Relaxed crystal structures

RbCuZrTe3 (Cmc21), relaxed in HSE06:
{"group": "Cmc2_1", "cell": {"a": 4.173, "b": 16.42, "c": 11.091}, "sites": [["Rb", "4a", 0, 0.2506, 0], ["Cu", "4a", 0, 0.0317, 0.5055], ["Zr", "4a", 0, 0.4969, 0.7234], ["Te", "4a", 0, 0.1198, 0.6973], ["Te", "4a", 0, 0.1159, 0.3023], ["Te", "4a", 0, 0.4352, 0.488]]}

CsYZnTe3 (Cmcm), relaxed in HSE06:
{"group": "Cmcm", "cell": {"a": 4.429, "b": 17.209, "c": 11.711}, "sites": [["Cs", "4c", 0, 0.2529, 0.25], ["Y", "4a", 0, 0, 0], ["Zn", "4c", 0, 0.5358, 0.25], ["Te", "4c", 0, 0.9404, 0.25], ["Te", "8f", 0, 0.382, 0.5591]]}

WMoTe4 (Pm), no spin, relaxed in HSE06:
{"group": "Pm", "cell": {"a": 6.093, "b": 3.519, "c": 8.02, "beta": 104.9}, "sites": [["Mo", "1a", 0, 0, 0], ["W", "1b", 0.5013, 0.5, 0], ["Te", "1a", 0.4113, 0, 0.2311], ["Te", "1a", 0.255, 0, 0.769], ["Te", "1b", 0.9129, 0.5, 0.231], ["Te", "1b", 0.7565, 0.5, 0.769]]}

WMoTe3Se (Pm), relaxed in HSE06:
{"group": "Pm", "cell": {"a": 5.986, "b": 3.456, "c": 8.014, "beta": 104.39}, "sites": [["Mo", "1a", 0, 0, 0], ["W", "1b", 0.4903, 0.5, 0.0006], ["Se", "1a", 0.397, 0, 0.2049], ["Te", "1a", 0.2494, 0, 0.7621], ["Te", "1b", 0.9062, 0.5, 0.233], ["Te", "1b", 0.7513, 0.5, 0.7694]]}

BaYInTe3 (Imm2), relaxed in PBE:
{"group": "Imm2", "cell": {"a": 4.557, "b": 6.634, "c": 14.865}, "sites": [["In", "2a", 0, 0, 0], ["Y", "2a", 0, 0, 0.344], ["Ba", "2a", 0, 0, 0.6669], ["Te", "2b", 0, 0.5, 0.9867], ["Te", "2b", 0, 0.5, 0.3444], ["Te", "2b", 0, 0.5, 0.7055]]}

SrLaInTe3 (Imm2), relaxed in HSE06:
{"group": "Imm2", "cell": {"a": 4.652, "b": 6.633, "c": 14.427}, "sites": [["In", "2a", 0, 0, 0], ["La", "2a", 0, 0, 0.3384], ["Sr", "2a", 0, 0, 0.666], ["Te", "2b", 0, 0.5, -0.0046], ["Te", "2b", 0, 0.5, 0.3315], ["Te", "2b", 0, 0.5, 0.6853]]}

CaYInTe3 (Imm2), relaxed in PBE:
{"group": "Imm2", "cell": {"a": 4.434, "b": 6.437, "c": 14.05}, "sites": [["In", "2a", 0, 0, 0], ["Y", "2a", 0, 0, 0.3373], ["Ca", "2a", 0, 0, 0.6651], ["Te", "2b", 0, 0.5, -0.0062], ["Te", "2b", 0, 0.5, 0.3264], ["Te", "2b", 0, 0.5, 0.6863]]}

BaYInTe3 (C2/m), relaxed in PBE:
{"group": "C2/m", "cell": {"a": 8.048, "b": 14.194, "c": 8.244, "beta": 108.99}, "sites": [["Y", "4g", 0, 0.1678, 0], ["In", "2b", 0, 0.5, 0], ["In", "2c", 0, 0, 0.5], ["Ba", "4h", 0, 0.3414, 0.5], ["Te", "4i", 0.2149, 0, 0.2162], ["Te", "8j", 0.2512, 0.3224, 0.2222]]}

SrYInTe3 (C2/m), relaxed in HSE06:
{"group": "C2/m", "cell": {"a": 7.911, "b": 14.009, "c": 8.024, "beta": 109.79}, "sites": [["Y", "4g", 0, 0.1672, 0], ["In", "2b", 0, 0.5, 0], ["In", "2c", 0, 0, 0.5], ["Sr", "4h", 0, 0.3406, 0.5], ["Te", "4i", 0.2254, 0, 0.2261], ["Te", "8j", 0.2533, 0.321, 0.2318]]}

BaLaInTe3 (C2/m), relaxed in HSE06:
{"group": "C2/m", "cell": {"a": 8.235, "b": 14.468, "c": 8.349, "beta": 109.03}, "sites": [["La", "4g", 0, 0.1667, 0], ["In", "2b", 0, 0.5, 0], ["In", "2c", 0, 0, 0.5], ["Ba", "4h", 0, 0.3395, 0.5], ["Te", "4i", 0.2261, 0, 0.228], ["Te", "8j", 0.251, 0.3242, 0.2311]]}

YMgInTe3 (R3m), relaxed in PBE:
{"group": "R3m", "cell": {"a": 4.486, "c": 35.863}, "sites": [["Te", "3a", 0, 0, 0], ["Y", "3a", 0, 0, 0.3822], ["Te", "3a", 0, 0, 0.7624], ["Mg", "3a", 0, 0, 0.8409], ["Te", "3a", 0, 0, 0.205], ["In", "3a", 0, 0, 0.6042]]}

SrLuInTe3 (C2/m), relaxed in HSE06:
{"group": "C2/m", "cell": {"a": 7.862, "b": 13.926, "c": 8.006, "beta": 109.91}, "sites": [["Lu", "4g", 0, 0.1676, 0], ["In", "2b", 0, 0.5, 0], ["In", "2c", 0, 0, 0.5], ["Sr", "4h", 0, 0.3418, 0.5], ["Te", "4i", 0.2208, 0, 0.2213], ["Te", "8j", 0.2538, 0.3197, 0.2286]]}

BaLaInTe3 (Imm2), relaxed in HSE06:
{"group": "Imm2", "cell": {"a": 4.722, "b": 6.738, "c": 14.867}, "sites": [["In", "2a", 0, 0, 0], ["La", "2a", 0, 0, 0.3431], ["Ba", "2a", 0, 0, 0.6683], ["Te", "2b", 0, 0.5, 0.9926], ["Te", "2b", 0, 0.5, 0.342], ["Te", "2b", 0, 0.5, 0.6974]]}
